Relaxed structures from a DFT study of a regular O atom near the interface of amorphous HfO2 on amorphous InGaZn4O7

They can include metastable forms and reference structures, such as a clean host or a free molecule. Learned potentials proposed many of the starting structures, and made any amorphous part.

A reaction's end (Ga11HHf40In11O157Zn44, charge +1), relaxed in r2SCAN:
264
Lattice="11 0 0 0 11 0 0 0 26.5684" pbc="T T T"
O 4.397 8.614 0.149
O 10.944 7.202 0.547
O 9.648 9.885 0.599
O 2.948 6.471 0.674
In 1.469 2.547 0.845
O 6.794 8.966 0.939
Zn 7.35 7.103 1.098
Zn 0.303 10.836 1.208
O 6.19 5.547 1.306
Zn 5.823 1.849 1.438
O 1.253 4.509 1.475
Zn 2.895 8.338 1.491
O 5.222 10.989 1.532
O 1.903 9.931 1.608
In 7.836 10.595 1.67
O 10.86 1.611 2.048
Zn 4.437 5.973 1.986
Zn 3.374 0.075 2.177
Zn 10.232 7.674 2.245
O 7.755 1.524 2.365
O 2.627 1.866 2.474
Zn 5.543 9.096 2.531
O 5.351 3.305 2.57
O 8.906 4.151 2.704
Zn 6.925 4.368 2.7
Ga 9.297 2.386 2.815
O 8.439 7.25 2.775
O 4.259 7.763 2.898
Zn 1.484 5.158 3.233
O 3.446 5.411 3.626
O 7.035 9.949 3.613
Zn 0.99 1.854 3.732
O 0.124 6.491 3.682
In 3.729 3.215 3.776
O 10.28 9.172 3.826
O 4.011 10.57 4.015
In 9.008 5.706 4.177
Zn 5.791 0.247 4.407
O 9.966 1.874 4.535
O 1.716 3.527 4.461
Zn 8.244 8.729 4.502
O 7.061 4.891 4.63
Ga 3.618 7.025 4.636
O 2.203 8.354 4.563
Zn 10.175 10.93 4.72
Ga 0.417 7.98 4.762
O 5.04 2.062 5.033
O 1.274 0.292 5.088
Ga 2.75 10.029 5.168
Zn 6.382 3.36 5.495
O 8.279 7.206 5.674
O 5.054 7.381 5.729
Zn 1.047 4.707 5.939
O 10.047 4.965 5.886
Zn 9.577 3.066 6.138
Zn 6.519 6.143 6.13
O 8.902 10.359 6.072
O 2.392 6.108 6.259
O 6.022 10.846 6.39
Ga 1.187 1.363 6.638
O 0.091 7.954 6.557
O 7.781 2.413 6.726
Zn 4.689 1.307 6.777
Zn 5.37 8.987 6.755
Ga 7.713 0.493 6.927
O 0.477 3.013 6.933
O 5.341 4.494 6.882
O 3.305 9.492 6.881
In 9.467 6.595 7.343
O 2.858 1.131 7.38
Zn 10.229 9.579 7.386
Zn 3.712 5.31 7.493
Zn 2.003 7.683 7.549
O 0.06 0.347 7.686
O 7.617 5.543 7.961
In 6.577 3.665 8.428
O 6.358 8.35 8.35
O 5.235 2.022 8.506
Ga 2.676 10.474 8.46
O 7.724 0.274 8.738
Zn 0.649 3.899 8.732
O 10.695 5.585 8.73
O 9.413 8.398 8.746
O 3.49 6.92 8.843
O 1.433 9.129 8.798
O 2.612 4.163 8.882
Zn 3.322 2.375 9.208
Ga 0.236 0.946 9.433
Zn 4.644 8.37 9.46
Zn 5.758 0.552 9.624
In 6.74 6.473 9.614
O 4.2 10.264 9.587
O 2.043 0.797 9.812
O 10.671 2.615 9.813
In 7.722 9.354 9.798
O 5.347 4.906 10.022
In 10.964 8.961 10.322
Zn 8.283 1.37 10.414
O 7.373 3.133 10.402
In 3.29 5.529 10.449
O 10.109 10.893 10.379
Ga 10.294 5.934 10.466
O 8.44 6.135 10.871
O 6.059 8.013 10.861
O 4.078 2.111 11.034
O 0.565 7.121 11.056
O 6.918 10.997 11.086
Zn 5.579 3.367 11.364
In 3.328 0.004 11.522
O 8.954 8.876 11.495
Zn 8.423 4.283 11.632
O 10.423 4.568 11.721
Zn 10.771 2.643 11.774
O 1.586 9.806 11.905
O 2.289 4.608 12.072
O 3.718 6.905 12.088
Zn 2.077 7.97 12.17
Zn 9.413 10.644 12.239
O 9.083 1.615 12.284
Zn 2.745 2.683 12.392
Zn 8.303 7.4 12.544
Ga 5.168 7.965 12.579
O 4.711 9.758 12.574
Zn 6.378 10.795 12.934
O 1.021 1.836 12.967
Zn 0.569 5.46 13.067
O 5.142 4.026 13.159
O 6.551 7.033 13.411
O 3.706 0.957 13.451
O 8.181 4.118 13.555
Zn 3.486 5.137 13.608
Zn 1.045 10.885 13.684
O 6.537 1.628 13.77
O 1.39 7.131 13.767
Ga 8.268 2.286 13.854
O 9.554 6.673 13.871
O 10.212 9.988 13.867
Zn 6.482 5.095 13.971
Zn 10.745 8.137 14.314
O 7.163 9.595 14.266
O 2.954 3.226 14.389
O 10.936 4.281 14.629
Zn 4.077 10.278 14.59
Hf 4.803 2.249 14.67
O 4.518 8.218 14.702
O 2.182 9.742 14.87
Hf 1.141 2.709 14.983
O 9.312 1.534 15.17
Hf 9.282 5.268 15.332
O 3.107 5.772 15.432
Hf 2.577 7.729 15.406
Hf 8.739 10.34 15.355
Hf 6.509 7.85 15.513
O 0.975 0.874 15.602
O 7.265 5.901 15.605
O 4.759 0.697 16.008
O 5.107 3.778 16.031
O 0.641 7.958 16.143
O 8.466 8.353 16.097
O 8.2 3.766 16.223
O 7.528 0.472 16.529
O 10.237 10.014 16.614
O 1.843 3.324 16.811
Hf 1.303 10.283 16.853
O 5.374 6.565 17.003
O 5.871 9.105 16.994
Hf 3.394 4.648 17.112
O 9.815 6.03 17.119
Hf 8.732 2.071 17.209
O 2.897 8.772 17.18
Hf 6.6 4.715 17.364
Hf 10.086 8.04 17.441
Hf 5.84 0.071 17.649
O 1.944 0.692 18.081
O 10.253 3.516 18.057
Hf 4.47 7.925 18.173
O 10.152 1.036 18.289
O 7.244 2.859 18.321
O 2.978 6.228 18.331
Hf 0.912 2.303 18.506
O 4.888 4.264 18.497
O 0.319 9.386 18.628
O 7.681 5.815 18.74
O 8.743 8.654 18.909
O 7.491 0.277 18.993
O 4.732 9.873 18.96
O 5.087 1.484 19.203
O 2.312 3.789 19.233
Hf 9.563 5.101 19.174
O 0.292 6.832 19.329
Hf 9.357 10.599 19.54
O 5.619 7.403 19.823
Hf 4.186 3.219 20.08
Hf 1.845 5.66 20.087
Hf 7.203 1.971 20.297
Hf 7.649 7.664 20.272
O 8.644 3.62 20.375
Hf 1.057 8.753 20.352
O 0.625 1.983 20.513
Hf 4.347 10.955 20.549
O 2.387 10.296 20.557
O 10.936 4.659 20.738
O 2.734 7.558 20.653
O 8.976 1.098 20.844
O 8.974 6.389 20.929
O 10.873 10.328 21.034
O 5.899 3.397 21.104
O 3.329 1.655 21.185
O 3.584 4.998 21.199
O 8.338 9.502 21.279
O 6.156 0.503 21.425
Hf 10.005 2.718 21.561
Hf 4.679 7.351 21.657
Hf 1.58 0.703 21.828
O 4.698 9.422 21.885
O 6.696 7.964 22.148
O 10.96 7.969 22.055
O 1.403 5.915 22.32
Hf 10.221 5.869 22.441
O 7.857 2.507 22.675
O 5.747 5.863 22.65
Hf 6.583 10.018 22.697
Hf 9.865 9.86 22.802
O 10.835 1.129 22.944
O 1.735 3.239 22.956
Hf 6.541 4.042 22.96
O 1.641 9.714 23.006
Hf 2.957 4.663 23.145
O 10.3 3.914 23.203
O 8.277 5.46 23.437
O 3.58 7.266 23.374
Hf 1.565 7.706 23.427
O 4.625 3.46 23.625
O 8.27 10.852 23.571
O 8.84 8.21 23.723
O 2.349 0.985 23.791
Hf 7.084 7.045 24.064
O 5.715 0.581 24.239
Hf 0.538 2.456 24.481
O 10.979 6.685 24.472
O 6.065 8.877 24.507
Hf 7.749 1.501 24.636
O 10.743 9.669 24.717
Hf 4.053 1.868 24.844
Zn 9.137 4.121 24.889
O 2.468 5.652 24.88
O 7.177 3.562 24.971
Hf 1.828 10.42 24.998
O 9.544 2.065 25.119
O 5.588 6.109 25.256
O 2.125 8.393 25.279
Hf 3.905 7.155 25.487
Hf 9.854 8.023 25.525
O 2.388 2.9 25.582
O 10.99 4.112 25.74
O 3.655 0.006 25.775
O 8.182 6.995 25.894
Hf 5.563 10.174 26.048
O 0.825 0.855 26.083
O 7.296 0.379 26.311
Zn 5.909 4.4 26.257
O 5.086 2.611 26.37
Hf 1.088 5.665 26.397
H 9.521 10.472 26.394

A reaction's end (Ga11HHf40In11O157Zn44, charge +1), relaxed in HSE06:
264
Lattice="11 0 0 0 11 0 0 0 26.5684" pbc="T T T"
O 4.391 8.621 0.043
O 2.958 6.458 0.618
O 10.925 7.078 0.569
In 1.5 2.54 0.831
O 6.768 8.949 0.919
O 9.726 9.495 0.954
Zn 7.33 7.092 1.142
O 1.928 10.007 1.233
Zn 0.159 10.801 1.187
O 6.166 5.536 1.315
Zn 5.913 1.8 1.422
O 1.299 4.488 1.431
Zn 2.892 8.368 1.386
O 5.211 10.972 1.502
In 7.968 10.494 1.606
O 10.878 1.595 2.042
Zn 4.416 6.015 1.962
Zn 3.356 0.087 2.098
Zn 10.157 7.891 2.218
O 7.821 1.432 2.287
O 2.635 1.869 2.449
Zn 5.535 9.148 2.523
O 5.394 3.232 2.58
O 8.894 4.118 2.7
Zn 6.915 4.365 2.713
Ga 9.299 2.359 2.785
O 8.415 7.235 2.806
O 4.208 7.817 2.832
Zn 1.467 5.182 3.186
O 3.45 5.431 3.599
O 7.042 9.951 3.586
Zn 0.993 1.863 3.725
In 3.738 3.221 3.731
O 0.113 6.512 3.659
O 10.277 9.18 3.931
O 3.973 10.58 3.965
In 9.033 5.699 4.144
Zn 5.766 0.237 4.392
O 1.73 3.547 4.412
O 9.961 1.879 4.516
Zn 8.22 8.694 4.473
O 7.083 4.878 4.629
Ga 3.612 7.055 4.592
O 2.188 8.364 4.569
Ga 0.407 7.949 4.785
Zn 10.149 10.948 4.752
O 5.008 2.085 5.037
O 1.288 0.319 5.09
Ga 2.746 10.041 5.16
Zn 6.365 3.368 5.511
O 8.279 7.19 5.683
O 5.058 7.41 5.663
Zn 1.053 4.694 5.907
O 10.05 4.964 5.864
Zn 9.572 3.067 6.113
Zn 6.516 6.154 6.085
O 8.889 10.4 6.113
O 2.389 6.098 6.259
O 6.008 10.862 6.375
O 0.087 7.93 6.582
Ga 1.195 1.355 6.653
O 7.773 2.422 6.738
Zn 4.678 1.322 6.777
Zn 5.361 8.988 6.752
Ga 7.685 0.511 6.943
O 0.482 3.004 6.919
O 5.362 4.529 6.898
O 3.306 9.518 6.871
In 9.463 6.569 7.334
O 2.858 1.135 7.405
Zn 10.194 9.568 7.373
Zn 3.705 5.308 7.497
Zn 1.988 7.66 7.562
O 0.105 0.31 7.704
O 7.639 5.529 7.997
In 6.581 3.676 8.436
O 6.343 8.346 8.353
O 5.245 2.038 8.507
Ga 2.676 10.467 8.469
O 7.698 0.266 8.75
Zn 0.651 3.897 8.723
O 10.686 5.58 8.735
O 9.394 8.395 8.75
O 1.461 9.106 8.829
O 2.618 4.161 8.906
O 3.492 6.904 8.852
Zn 3.326 2.366 9.219
Ga 0.257 0.927 9.443
Zn 4.641 8.36 9.467
Zn 5.749 0.545 9.616
In 6.752 6.47 9.614
O 4.2 10.257 9.598
O 2.057 0.782 9.828
O 10.708 2.598 9.817
In 7.708 9.353 9.8
O 5.361 4.915 10.038
In 10.938 8.949 10.285
Zn 8.262 1.364 10.432
O 7.371 3.133 10.407
O 10.126 10.881 10.382
In 3.314 5.523 10.458
Ga 10.285 5.933 10.466
O 8.438 6.128 10.881
O 6.081 8.006 10.853
O 4.079 2.099 11.048
O 0.525 7.142 11.065
O 6.913 10.994 11.092
Zn 5.574 3.362 11.369
O 8.939 8.879 11.485
In 3.338 10.995 11.534
Zn 8.435 4.277 11.632
O 10.434 4.566 11.715
Zn 10.778 2.636 11.775
O 1.603 9.831 11.937
O 3.715 6.949 12.039
O 2.319 4.62 12.09
Zn 2.058 7.978 12.155
Zn 9.431 10.63 12.238
O 9.089 1.612 12.289
Zn 2.758 2.683 12.41
Zn 8.304 7.399 12.54
Ga 5.174 7.967 12.555
O 4.718 9.752 12.586
Zn 6.375 10.799 12.941
O 1.029 1.848 12.988
Zn 0.572 5.459 13.071
O 5.151 4.025 13.176
O 6.541 7.05 13.418
O 3.734 0.954 13.462
O 8.188 4.115 13.56
Zn 3.487 5.105 13.647
Zn 1.05 10.882 13.696
O 6.546 1.629 13.786
O 1.398 7.137 13.766
Ga 8.272 2.284 13.851
O 9.551 6.677 13.879
O 10.204 9.993 13.883
Zn 6.496 5.106 13.968
Zn 10.747 8.138 14.316
O 7.161 9.61 14.297
O 2.963 3.211 14.413
O 10.94 4.283 14.643
Zn 4.079 10.277 14.608
Hf 4.816 2.244 14.686
O 4.514 8.222 14.734
O 2.185 9.753 14.903
Hf 1.142 2.706 14.993
O 9.294 1.541 15.181
Hf 9.28 5.272 15.334
Hf 2.576 7.731 15.406
Hf 8.74 10.345 15.379
O 3.099 5.773 15.458
Hf 6.508 7.863 15.52
O 0.966 0.883 15.633
O 7.266 5.912 15.608
O 4.778 0.701 16.027
O 5.109 3.784 16.05
O 0.639 7.964 16.142
O 8.469 8.36 16.109
O 8.196 3.785 16.24
O 7.542 0.472 16.571
O 10.239 10.011 16.634
O 1.846 3.312 16.82
Hf 1.303 10.274 16.863
O 5.387 6.565 17.021
O 5.877 9.101 17.027
Hf 3.392 4.641 17.132
O 9.814 6.03 17.124
Hf 8.739 2.088 17.212
O 2.895 8.748 17.192
Hf 6.596 4.725 17.367
Hf 10.089 8.039 17.442
Hf 5.843 0.068 17.675
O 1.943 0.664 18.12
O 10.26 3.51 18.059
Hf 4.476 7.927 18.18
O 10.146 1.036 18.296
O 7.249 2.856 18.328
O 2.993 6.218 18.361
Hf 0.915 2.286 18.509
O 4.893 4.263 18.505
O 0.344 9.361 18.626
O 7.687 5.836 18.759
O 8.762 8.652 18.926
O 7.477 0.255 19.031
O 4.69 9.882 18.973
O 5.096 1.476 19.222
O 2.325 3.78 19.215
Hf 9.571 5.095 19.178
O 0.309 6.811 19.33
Hf 9.356 10.604 19.549
O 5.616 7.42 19.845
Hf 4.19 3.207 20.076
Hf 1.853 5.645 20.092
Hf 7.205 1.974 20.304
Hf 7.659 7.632 20.251
O 8.651 3.621 20.374
Hf 1.06 8.729 20.353
O 0.623 1.977 20.514
Hf 4.354 10.955 20.582
O 10.939 4.651 20.738
O 2.734 7.525 20.695
O 8.98 1.109 20.841
O 2.408 10.237 20.767
O 8.985 6.373 20.924
O 10.885 10.32 21.014
O 5.901 3.41 21.101
O 3.326 1.65 21.173
O 3.54 4.913 21.238
O 8.39 9.502 21.308
O 6.16 0.513 21.437
Hf 10.008 2.723 21.558
Hf 4.697 7.384 21.688
Hf 1.57 0.743 21.879
O 4.771 9.425 21.892
O 10.986 7.911 22.006
O 6.758 7.949 22.144
O 1.402 5.859 22.348
Hf 10.215 5.872 22.445
O 7.844 2.527 22.672
O 5.728 5.891 22.675
Hf 6.662 10.011 22.672
Hf 9.925 9.854 22.794
O 1.69 3.075 22.9
O 10.812 1.128 22.953
Hf 6.527 4.062 22.952
Hf 2.876 4.534 23.136
O 10.294 3.916 23.205
O 1.239 9.69 23.235
O 8.284 5.488 23.427
O 3.593 7.444 23.405
Hf 1.554 7.657 23.455
O 8.32 10.879 23.549
O 4.616 3.454 23.612
O 2.42 0.844 23.809
O 8.937 8.249 23.797
Hf 7.128 7.075 24.078
O 5.747 0.6 24.246
Hf 0.492 2.444 24.504
O 10.967 6.745 24.496
O 6.17 8.914 24.48
Hf 7.729 1.496 24.622
Hf 4.082 1.855 24.843
O 2.461 5.679 24.791
Zn 9.127 4.123 24.883
O 7.185 3.574 24.955
O 10.525 9.972 25.003
O 9.533 2.04 25.134
Hf 1.881 10.417 25.18
O 5.625 6.136 25.258
O 2.025 8.365 25.328
Hf 3.917 7.131 25.446
H 10.071 10.745 25.366
O 2.389 2.916 25.515
O 10.98 4.111 25.713
Hf 9.822 8.05 25.692
O 3.712 0.039 25.803
O 8.2 6.994 25.932
Hf 5.614 10.171 26.049
O 0.82 0.924 26.094
O 7.346 0.342 26.294
Zn 5.92 4.397 26.26
O 5.115 2.599 26.364
Hf 1.096 5.656 26.366

A reaction's end (Ga11HHf40In11O157Zn44, charge +1), relaxed in HSE06:
264
Lattice="11 0 0 0 11 0 0 0 26.5684" pbc="T T T"
O 4.399 8.616 0.127
O 10.941 7.191 0.535
O 9.646 9.894 0.609
O 2.946 6.479 0.657
In 1.488 2.549 0.842
O 6.795 8.965 0.933
Zn 7.352 7.097 1.087
Zn 0.305 10.852 1.194
O 6.182 5.545 1.305
Zn 5.827 1.846 1.417
O 1.264 4.507 1.455
Zn 2.895 8.351 1.461
O 5.215 10.986 1.518
O 1.902 9.942 1.606
In 7.825 10.595 1.651
O 10.883 1.63 2.042
Zn 4.433 5.999 1.978
Zn 3.37 0.085 2.189
O 7.786 1.513 2.334
Zn 10.246 7.638 2.25
O 2.638 1.881 2.468
Zn 5.54 9.109 2.518
O 5.367 3.281 2.578
O 8.907 4.145 2.716
Zn 6.922 4.372 2.703
Ga 9.311 2.384 2.8
O 8.45 7.227 2.776
O 4.247 7.782 2.888
Zn 1.499 5.154 3.214
O 3.459 5.418 3.623
O 7.041 9.949 3.599
Zn 1 1.863 3.735
O 0.135 6.482 3.691
In 3.743 3.219 3.766
O 10.284 9.159 3.844
O 4.006 10.573 4.023
In 9.008 5.688 4.185
Zn 5.785 0.234 4.423
O 1.737 3.536 4.45
Zn 8.253 8.69 4.445
O 9.975 1.872 4.518
O 7.064 4.884 4.632
Ga 3.626 7.036 4.625
O 2.202 8.351 4.588
Zn 10.173 10.927 4.727
Ga 0.417 7.968 4.774
O 5.03 2.079 5.042
O 1.283 0.3 5.096
Ga 2.749 10.028 5.177
Zn 6.383 3.362 5.52
O 8.289 7.194 5.669
O 5.059 7.391 5.714
Zn 1.051 4.696 5.932
O 10.047 4.959 5.885
Zn 9.586 3.054 6.128
Zn 6.518 6.145 6.119
O 8.909 10.389 6.088
O 2.392 6.097 6.271
O 6.025 10.855 6.395
O 0.083 7.944 6.564
Ga 1.196 1.352 6.653
O 7.786 2.414 6.734
Zn 4.688 1.318 6.783
Zn 5.366 8.987 6.77
Ga 7.71 0.502 6.939
O 0.486 3.001 6.931
O 5.354 4.506 6.904
O 3.308 9.504 6.887
In 9.464 6.584 7.34
O 2.863 1.125 7.394
Zn 10.209 9.575 7.379
Zn 3.709 5.309 7.51
Zn 2.003 7.671 7.559
O 0.091 0.324 7.702
O 7.622 5.546 7.983
In 6.573 3.679 8.445
O 6.35 8.35 8.369
O 5.247 2.032 8.512
Ga 2.677 10.468 8.473
O 7.719 0.264 8.745
Zn 0.648 3.898 8.735
O 10.682 5.582 8.734
O 9.401 8.395 8.745
O 1.448 9.115 8.817
O 2.615 4.162 8.909
O 3.494 6.91 8.859
Zn 3.328 2.369 9.218
Ga 0.253 0.933 9.442
Zn 4.642 8.363 9.488
Zn 5.754 0.541 9.614
In 6.747 6.475 9.622
O 4.198 10.26 9.601
O 2.055 0.789 9.82
O 10.693 2.6 9.816
In 7.715 9.353 9.802
O 5.358 4.915 10.034
In 10.946 8.954 10.295
Zn 8.268 1.369 10.423
O 7.369 3.137 10.403
O 10.128 10.882 10.382
In 3.309 5.527 10.462
Ga 10.284 5.938 10.466
O 8.437 6.131 10.875
O 6.078 8.007 10.867
O 4.077 2.104 11.045
O 0.531 7.141 11.059
O 6.919 10.994 11.084
Zn 5.572 3.362 11.371
In 3.333 0.002 11.534
O 8.944 8.875 11.481
Zn 8.433 4.282 11.632
O 10.431 4.571 11.711
Zn 10.768 2.64 11.775
O 1.599 9.829 11.924
O 3.712 6.952 12.038
O 2.312 4.624 12.087
Zn 2.057 7.98 12.161
Zn 9.422 10.633 12.232
O 9.082 1.614 12.284
Zn 2.75 2.689 12.403
Zn 8.302 7.401 12.543
Ga 5.165 7.971 12.575
O 4.714 9.761 12.581
Zn 6.373 10.802 12.933
O 1.024 1.853 12.976
Zn 0.558 5.465 13.075
O 5.144 4.028 13.172
O 6.542 7.043 13.416
O 3.719 0.959 13.455
O 8.182 4.115 13.555
Zn 3.48 5.11 13.644
Zn 1.044 10.884 13.69
O 6.538 1.632 13.773
Ga 8.265 2.286 13.849
O 1.392 7.139 13.767
O 9.552 6.672 13.878
O 10.203 9.99 13.87
Zn 6.493 5.101 13.969
Zn 10.742 8.138 14.32
O 7.165 9.604 14.273
O 2.955 3.215 14.407
O 10.93 4.282 14.638
Zn 4.071 10.279 14.601
Hf 4.806 2.248 14.676
O 4.51 8.214 14.707
O 2.18 9.747 14.892
Hf 1.135 2.707 14.985
O 9.293 1.539 15.173
Hf 9.278 5.273 15.344
Hf 2.57 7.732 15.408
Hf 8.736 10.346 15.362
O 3.092 5.774 15.451
Hf 6.507 7.857 15.511
O 0.962 0.877 15.602
O 7.267 5.908 15.608
O 4.768 0.702 16.012
O 5.099 3.783 16.039
O 0.636 7.964 16.145
O 8.467 8.36 16.096
O 8.192 3.779 16.232
O 7.532 0.473 16.544
O 10.235 10.015 16.614
O 1.829 3.325 16.812
Hf 1.296 10.285 16.855
O 5.381 6.569 17.004
O 5.868 9.109 16.992
Hf 3.384 4.642 17.126
O 9.814 6.037 17.133
Hf 8.729 2.08 17.209
O 2.893 8.764 17.186
Hf 6.589 4.719 17.363
Hf 10.079 8.05 17.44
Hf 5.842 0.073 17.654
O 1.932 0.698 18.076
O 10.245 3.514 18.05
Hf 4.477 7.931 18.166
O 10.14 1.041 18.292
O 7.239 2.857 18.32
O 2.987 6.228 18.341
Hf 0.904 2.305 18.504
O 4.883 4.259 18.497
O 0.308 9.394 18.627
O 7.673 5.815 18.747
O 8.741 8.655 18.91
O 7.484 0.273 19.002
O 4.732 9.874 18.956
O 5.086 1.48 19.207
O 2.317 3.791 19.217
Hf 9.543 5.087 19.178
O 0.322 6.86 19.353
Hf 9.352 10.6 19.542
O 5.619 7.414 19.824
Hf 4.182 3.216 20.08
Hf 1.853 5.667 20.084
Hf 7.196 1.965 20.296
Hf 7.651 7.66 20.267
Hf 1.052 8.746 20.346
O 8.641 3.612 20.372
O 0.621 1.984 20.511
Hf 4.345 10.953 20.547
O 2.388 10.29 20.562
O 10.932 4.662 20.723
O 2.732 7.557 20.672
O 8.97 1.097 20.842
O 8.981 6.387 20.915
O 10.869 10.322 21.031
O 5.894 3.393 21.1
O 3.324 1.648 21.174
O 3.575 4.982 21.196
O 8.341 9.5 21.279
O 6.149 0.501 21.423
Hf 10.001 2.709 21.558
Hf 4.683 7.362 21.655
Hf 1.575 0.7 21.821
O 4.706 9.423 21.884
O 6.7 7.963 22.14
O 10.962 7.967 22.054
O 1.4 5.91 22.315
Hf 10.227 5.864 22.425
O 5.746 5.868 22.647
O 7.849 2.507 22.669
Hf 6.59 10.016 22.689
Hf 9.868 9.852 22.801
O 10.837 1.135 22.936
O 1.736 3.241 22.967
Hf 6.538 4.045 22.95
O 1.62 9.717 23.005
Hf 2.955 4.663 23.14
O 10.298 3.916 23.186
O 8.275 5.464 23.422
O 3.578 7.261 23.367
Hf 1.566 7.704 23.414
O 4.621 3.465 23.619
O 8.273 10.85 23.565
O 8.842 8.212 23.721
O 2.349 0.982 23.779
Hf 7.087 7.047 24.058
O 5.72 0.586 24.235
Hf 0.537 2.458 24.48
O 10.985 6.689 24.461
O 6.074 8.883 24.492
Hf 7.747 1.5 24.623
O 10.739 9.668 24.722
Hf 4.05 1.868 24.834
Zn 9.135 4.117 24.87
O 2.47 5.656 24.871
O 7.173 3.561 24.953
Hf 1.827 10.423 24.984
O 9.539 2.074 25.107
O 5.589 6.121 25.249
O 2.129 8.397 25.259
Hf 3.901 7.157 25.473
Hf 9.858 8.017 25.515
O 2.388 2.894 25.582
O 3.659 0.005 25.749
O 10.992 4.115 25.724
O 8.189 6.993 25.885
Hf 5.565 10.175 26.036
O 0.831 0.862 26.071
Zn 5.906 4.404 26.242
O 7.291 0.379 26.299
O 5.083 2.614 26.356
Hf 1.089 5.66 26.381
H 9.525 10.462 26.395
